Relaxed structures: CuZn(110) on LaAlO3(10−14) (rhombohedral perovskite structure)

The metal film is strained to fit the substrate, and the learned potential PET-MAD placed it. DFT then relaxed the substrate's upper half and the film's two nearest planes, with the rest of the film rigid.

The substrate's slab alone (24 Al, 24 La and 72 O atoms), relaxed in r2SCAN+rVV10:
120
Lattice="-9.2664 0 0 0.0111 -13.1086 0 0 0 29.815" pbc="T T F"
O -5.181 -12.281 5.5
O -0.94 -11.727 5.5
O -8.274 -7.912 5.5
O -4.033 -7.357 5.5
O -2.1 -3.542 5.5
O -7.125 -2.988 5.5
La -3.074 -12.022 6.442
La 0.005 -9.826 6.442
La -6.166 -7.653 6.442
La -3.088 -5.456 6.442
La -9.259 -3.283 6.442
La -6.18 -1.087 6.442
O -7.683 -12.048 6.476
O -4.646 -9.794 6.476
O -1.509 -7.679 6.476
O -7.738 -5.425 6.476
O -4.602 -3.309 6.476
O -1.564 -1.055 6.476
Al -0.106 -12.923 6.59
Al -6.032 -11.097 6.59
Al -3.198 -8.553 6.59
Al -9.124 -6.727 6.59
Al -6.291 -4.184 6.59
Al -2.95 -2.357 6.59
O -2.282 -9.931 7.612
O -7.026 -9.774 7.612
O -5.375 -5.561 7.612
O -0.852 -5.405 7.612
O -8.467 -1.192 7.612
O -3.945 -1.035 7.612
O -0.627 -12.089 8.087
O -5.419 -11.865 8.087
O -3.719 -7.72 8.087
O -8.512 -7.495 8.087
O -6.812 -3.35 8.087
O -2.338 -3.126 8.087
Al -4.604 -13.104 9.183
O -3.004 -12.094 9.175
La -7.697 -12.007 9.212
Al -1.524 -10.909 9.183
La -4.611 -9.821 9.212
O -0.041 -9.735 9.175
Al -7.697 -8.734 9.183
O -6.096 -7.725 9.175
La -1.523 -7.638 9.212
Al -4.617 -6.54 9.183
La -7.704 -5.452 9.212
O -3.133 -5.365 9.175
Al -1.523 -4.365 9.183
O -9.189 -3.355 9.175
La -4.616 -3.268 9.212
Al -7.709 -2.17 9.183
La -1.53 -1.082 9.212
O -6.226 -0.996 9.175
O -6.965 -9.94 10.459
O -2.418 -9.818 10.459
O -0.791 -5.57 10.459
O -5.511 -5.448 10.459
O -3.884 -1.201 10.459
O -8.604 -1.079 10.459
O -5.246 -12.002 10.608
O -0.699 -11.88 10.608
O -8.339 -7.633 10.608
O -3.792 -7.511 10.608
O -2.165 -3.263 10.608
O -6.884 -3.141 10.608
Al -9.235 -13.087 11.883
O -7.625 -12.086 11.891
La -3.054 -12.001 11.854
Al -6.141 -10.912 11.883
La -9.235 -9.814 11.854
O -4.662 -9.727 11.891
Al -3.061 -8.717 11.883
O -1.451 -7.716 11.891
La -6.147 -7.631 11.854
Al -9.233 -6.542 11.883
O -7.754 -5.357 11.891
La -3.061 -5.445 11.854
Al -6.153 -4.348 11.883
La -9.239 -3.262 11.854
O -4.544 -3.347 11.891
Al -3.059 -2.173 11.883
La -6.154 -1.075 11.854
O -1.58 -0.988 11.891
O -2.246 -9.957 12.978
O -7.038 -9.731 12.978
O -5.339 -5.587 12.978
O -0.865 -5.362 12.978
O -8.431 -1.217 12.978
O -3.957 -0.992 12.978
O -0.639 -12.048 13.454
O -5.384 -11.89 13.454
O -3.732 -7.678 13.454
O -8.476 -7.521 13.454
O -6.824 -3.308 13.454
O -2.303 -3.151 13.454
Al -1.635 -10.726 14.474
Al -7.56 -8.899 14.474
Al -4.727 -6.356 14.474
Al -1.387 -4.53 14.474
Al -7.82 -1.987 14.474
Al -4.479 -0.16 14.474
La -7.671 -11.997 14.623
O -3.021 -12.027 14.588
O -9.249 -9.774 14.587
La -4.593 -9.8 14.624
O -6.113 -7.658 14.588
La -1.497 -7.628 14.623
La -7.685 -5.431 14.624
O -3.075 -5.404 14.587
O -9.206 -3.288 14.588
La -4.59 -3.258 14.623
La -1.511 -1.061 14.624
O -6.168 -1.034 14.587
O -6.726 -10.095 15.565
O -2.485 -9.542 15.565
O -0.552 -5.725 15.565
O -5.577 -5.172 15.565
O -3.645 -1.356 15.565
O -8.67 -0.802 15.565

The strained film alone (44 Cu and 44 Zn atoms), relaxed in r2SCAN+rVV10:
88
Lattice="-9.2664 0 0 0.0111 -13.1086 0 0 0 29.815" pbc="T T F"
Zn -2.89 -11.958 17.321
Zn -5.418 -10.766 17.321
Zn -7.947 -9.574 17.321
Zn -1.208 -8.383 17.321
Zn -3.737 -7.191 17.321
Zn -6.265 -5.999 17.321
Zn -8.793 -4.807 17.321
Zn -2.055 -3.616 17.321
Zn -4.583 -2.424 17.321
Zn -7.111 -1.232 17.321
Zn -0.373 -0.041 17.321
Cu -7.523 -11.958 17.686
Cu -0.785 -10.767 17.686
Cu -3.313 -9.575 17.686
Cu -5.841 -8.383 17.686
Cu -8.37 -7.192 17.686
Cu -1.632 -6 17.686
Cu -4.16 -4.808 17.686
Cu -6.688 -3.617 17.686
Cu -9.216 -2.425 17.686
Cu -2.478 -1.233 17.686
Cu -5.006 -0.042 17.686
Cu -1.631 -12.565 19.614
Cu -4.159 -11.373 19.614
Cu -6.687 -10.181 19.614
Cu -9.216 -8.989 19.614
Cu -2.477 -7.798 19.614
Cu -5.006 -6.606 19.614
Cu -7.534 -5.414 19.614
Cu -0.796 -4.223 19.614
Cu -3.324 -3.031 19.614
Cu -5.852 -1.839 19.614
Cu -8.38 -0.648 19.614
Zn -6.264 -12.564 19.756
Zn -8.793 -11.372 19.756
Zn -2.054 -10.181 19.756
Zn -4.583 -8.989 19.756
Zn -7.111 -7.797 19.756
Zn -0.373 -6.606 19.756
Zn -2.901 -5.414 19.756
Zn -5.429 -4.222 19.756
Zn -7.957 -3.031 19.756
Zn -1.219 -1.839 19.756
Zn -3.747 -0.647 19.756
Cu -7.526 -11.965 21.819
Zn -2.893 -11.965 21.819
Zn -5.421 -10.773 21.819
Cu -0.788 -10.773 21.819
Zn -7.949 -9.581 21.819
Cu -3.316 -9.582 21.819
Cu -5.844 -8.39 21.819
Zn -1.211 -8.39 21.819
Cu -8.372 -7.198 21.819
Zn -3.739 -7.198 21.819
Zn -6.267 -6.006 21.819
Cu -1.634 -6.006 21.819
Zn -8.796 -4.815 21.819
Cu -4.162 -4.815 21.819
Cu -6.691 -3.623 21.819
Zn -2.057 -3.623 21.819
Cu -9.219 -2.431 21.819
Zn -4.586 -2.431 21.819
Zn -7.114 -1.24 21.819
Cu -2.481 -1.24 21.819
Cu -5.009 -0.048 21.819
Zn -0.376 -0.048 21.819
Zn -6.262 -12.561 23.874
Cu -1.629 -12.561 23.874
Zn -8.79 -11.369 23.874
Cu -4.157 -11.369 23.874
Cu -6.685 -10.177 23.874
Zn -2.052 -10.177 23.874
Cu -9.213 -8.986 23.874
Zn -4.58 -8.986 23.874
Zn -7.108 -7.794 23.874
Cu -2.475 -7.794 23.874
Cu -5.003 -6.602 23.874
Zn -0.37 -6.602 23.874
Cu -7.532 -5.411 23.874
Zn -2.898 -5.411 23.874
Zn -5.427 -4.219 23.874
Cu -0.793 -4.219 23.874
Zn -7.955 -3.027 23.874
Cu -3.321 -3.027 23.874
Cu -5.85 -1.836 23.874
Zn -1.217 -1.836 23.874
Cu -8.378 -0.644 23.874
Zn -3.745 -0.644 23.874
